Relaxed surfaces of MnHgGe2Te2O12 (P-3)

Miller indices refer to the conventional cell with roughly a = 5.0 Å, c = 9.7 Å. A slab's termination, or an adsorbate's site, needn't be the most stable one. Unless it was free, the lattice is the bulk crystal's, which may come from another functional.

A (0001) slab with H2O added as an adsorbate (4 Ge, 2 H, 2 Hg, 2 Mn, 25 O and 4 Te atoms), relaxed in r2SCAN+U with the first 11 atoms held:
39
Lattice="5.0463 0 0 0 8.7404 0 0 0 23.9587" pbc="T T F"
Hg 0.004 0.017 6.605
O 2.049 0.011 7.222
O 3.999 1.755 7.249
O 1.545 2.662 7.308
O 1.511 6.045 7.33
O 4.049 6.979 7.268
O 4.412 4.406 7.367
Ge 2.495 1.505 8.38
Te 0.009 2.965 8.37
Ge 0.008 5.786 8.374
Te 2.497 7.235 8.402
O 3.237 0.024 9.353
O 0.878 1.523 9.399
O 3.427 2.758 9.439
O 0.849 7.22 9.414
O 0.722 4.389 9.485
O 3.46 5.954 9.457
Mn 5.018 0.038 10.745
Mn 2.539 4.341 10.717
O 1.621 2.816 12.045
O 4.326 4.345 12.041
O 1.643 5.957 12.002
O 4.124 7.196 11.993
O 1.792 8.725 11.999
O 4.123 1.616 12.081
Te 0.006 5.855 13.02
Te 2.48 1.416 13.113
Ge 0.022 2.905 13.078
Ge 2.525 7.313 13.067
O 0.535 4.371 14.15
O 3.488 6.073 14.104
O 3.117 8.705 14.127
O 0.943 1.726 14.174
O 3.52 2.679 14.229
O 0.997 7.044 14.154
Hg 2.592 4.23 15.226
H 1.381 6.431 15.535
O 1.764 5.935 16.355
H 2.513 6.489 16.616

A (0001) slab with H2O added as an adsorbate (4 Ge, 2 H, 2 Hg, 2 Mn, 25 O and 4 Te atoms), relaxed in r2SCAN+U with the first 11 atoms held:
39
Lattice="5.0463 0 0 0 8.7404 0 0 0 23.9587" pbc="T T F"
Hg 0.004 0.017 6.605
O 2.049 0.011 7.222
O 3.999 1.755 7.249
O 1.545 2.662 7.308
O 1.511 6.045 7.33
O 4.049 6.979 7.268
O 4.412 4.406 7.367
Ge 2.495 1.505 8.38
Te 0.009 2.965 8.37
Ge 0.008 5.786 8.374
Te 2.497 7.235 8.402
O 3.235 0.024 9.355
O 0.879 1.524 9.397
O 3.428 2.757 9.438
O 0.85 7.22 9.414
O 0.727 4.389 9.481
O 3.459 5.954 9.459
Mn 5.032 0.049 10.748
Mn 2.525 4.324 10.719
O 1.599 2.789 12.027
O 4.322 4.331 11.987
O 1.629 6.001 12.033
O 4.16 7.21 12.002
O 1.784 8.71 12.033
O 4.107 1.608 12.086
Te 5.027 5.806 13.002
Te 2.471 1.427 13.132
Ge 0.009 2.895 13.079
Ge 2.571 7.325 13.068
O 0.555 4.363 14.1
O 3.476 6.051 14.072
O 3.121 8.712 14.14
O 0.924 1.718 14.177
O 3.492 2.723 14.208
O 0.988 7.049 14.217
H 1.221 6.605 15.1
Hg 2.632 4.144 15.432
O 1.703 5.648 16.429
H 2.373 6.129 16.928

A (0001) slab with NH3 added as an adsorbate (4 Ge, 3 H, 2 Hg, 2 Mn, 1 N, 24 O and 4 Te atoms), relaxed in r2SCAN+U with the first 11 atoms held:
40
Lattice="5.0463 0 0 0 8.7404 0 0 0 23.9587" pbc="T T F"
Hg 0.004 0.017 6.605
O 2.049 0.011 7.222
O 3.999 1.755 7.249
O 1.545 2.662 7.308
O 1.511 6.045 7.33
O 4.049 6.979 7.268
O 4.412 4.406 7.367
Ge 2.495 1.505 8.38
Te 0.009 2.965 8.37
Ge 0.008 5.786 8.374
Te 2.497 7.235 8.402
O 3.233 0.025 9.357
O 0.88 1.525 9.397
O 3.429 2.756 9.437
O 0.851 7.22 9.413
O 0.726 4.39 9.482
O 3.462 5.957 9.46
Mn 5.024 0.05 10.747
Mn 2.524 4.325 10.718
O 1.583 2.791 12.027
O 4.315 4.339 11.982
O 1.62 6.002 12.03
O 4.147 7.216 12.003
O 1.775 8.714 12.031
O 4.094 1.612 12.087
Te 5.019 5.813 13
Te 2.459 1.432 13.132
Ge 5.042 2.9 13.078
Ge 2.557 7.327 13.068
O 0.535 4.366 14.103
O 3.469 6.057 14.072
O 3.101 8.717 14.146
O 0.914 1.726 14.181
O 3.478 2.73 14.204
O 0.98 7.046 14.212
H 1.223 6.595 15.117
Hg 2.633 4.149 15.45
N 1.787 5.731 16.441
H 2.515 6.249 16.925
H 1.141 5.408 17.152

A (0001) slab with NH3 added as an adsorbate (4 Ge, 3 H, 2 Hg, 2 Mn, 1 N, 24 O and 4 Te atoms), relaxed in r2SCAN+U with the first 11 atoms held:
40
Lattice="5.0463 0 0 0 8.7404 0 0 0 23.9587" pbc="T T F"
Hg 0.004 0.017 6.605
O 2.049 0.011 7.222
O 3.999 1.755 7.249
O 1.545 2.662 7.308
O 1.511 6.045 7.33
O 4.049 6.979 7.268
O 4.412 4.406 7.367
Ge 2.495 1.505 8.38
Te 0.009 2.965 8.37
Ge 0.008 5.786 8.374
Te 2.497 7.235 8.402
O 3.237 0.024 9.352
O 0.878 1.523 9.399
O 3.427 2.758 9.439
O 0.849 7.22 9.414
O 0.723 4.388 9.484
O 3.461 5.954 9.456
Mn 5.019 0.034 10.745
Mn 2.54 4.345 10.717
O 1.625 2.814 12.044
O 4.331 4.343 12.043
O 1.643 5.952 11.998
O 4.119 7.192 11.991
O 1.798 8.724 11.994
O 4.13 1.616 12.088
Te 0.009 5.857 13.024
Te 2.483 1.411 13.108
Ge 0.03 2.913 13.078
Ge 2.524 7.305 13.067
O 3.487 6.067 14.107
O 0.994 7.055 14.14
O 3.116 8.704 14.13
O 0.951 1.731 14.178
O 3.523 2.679 14.228
O 0.545 4.372 14.154
Hg 2.635 4.181 15.279
H 1.427 6.379 15.627
N 1.883 5.836 16.412
H 2.634 6.412 16.773
H 1.22 5.633 17.147

A (0001) slab (4 Ge, 2 Hg, 2 Mn, 24 O and 4 Te atoms), relaxed in r2SCAN+U with the first 11 atoms held:
36
Lattice="5.0463 0 0 0 8.7404 0 0 0 23.9587" pbc="T T F"
Hg 0.004 0.017 6.605
O 2.049 0.011 7.222
O 3.999 1.755 7.249
O 1.545 2.662 7.308
O 1.511 6.045 7.33
O 4.049 6.979 7.268
O 4.412 4.406 7.367
Ge 2.495 1.505 8.38
Te 0.009 2.965 8.37
Ge 0.008 5.786 8.374
Te 2.497 7.235 8.402
O 3.24 0.023 9.349
O 0.88 1.524 9.399
O 3.425 2.763 9.435
O 0.852 7.213 9.419
O 0.715 4.389 9.49
O 3.46 5.954 9.456
Mn 5.017 0.029 10.745
Mn 2.548 4.347 10.713
O 4.14 1.615 12.024
O 1.667 5.903 12.039
O 4.104 7.162 12.001
O 1.803 8.728 11.968
O 1.639 2.852 12.06
O 4.325 4.354 12.111
Te 2.51 1.411 13.088
Ge 0.024 2.871 13.079
Te 0.023 5.882 13.057
Ge 2.511 7.33 13.083
O 0.972 1.713 14.15
O 1.006 7.074 14.128
O 3.154 8.71 14.09
O 3.565 2.619 14.212
O 0.472 4.366 14.238
O 3.516 6.139 14.191
Hg 2.52 4.36 14.854
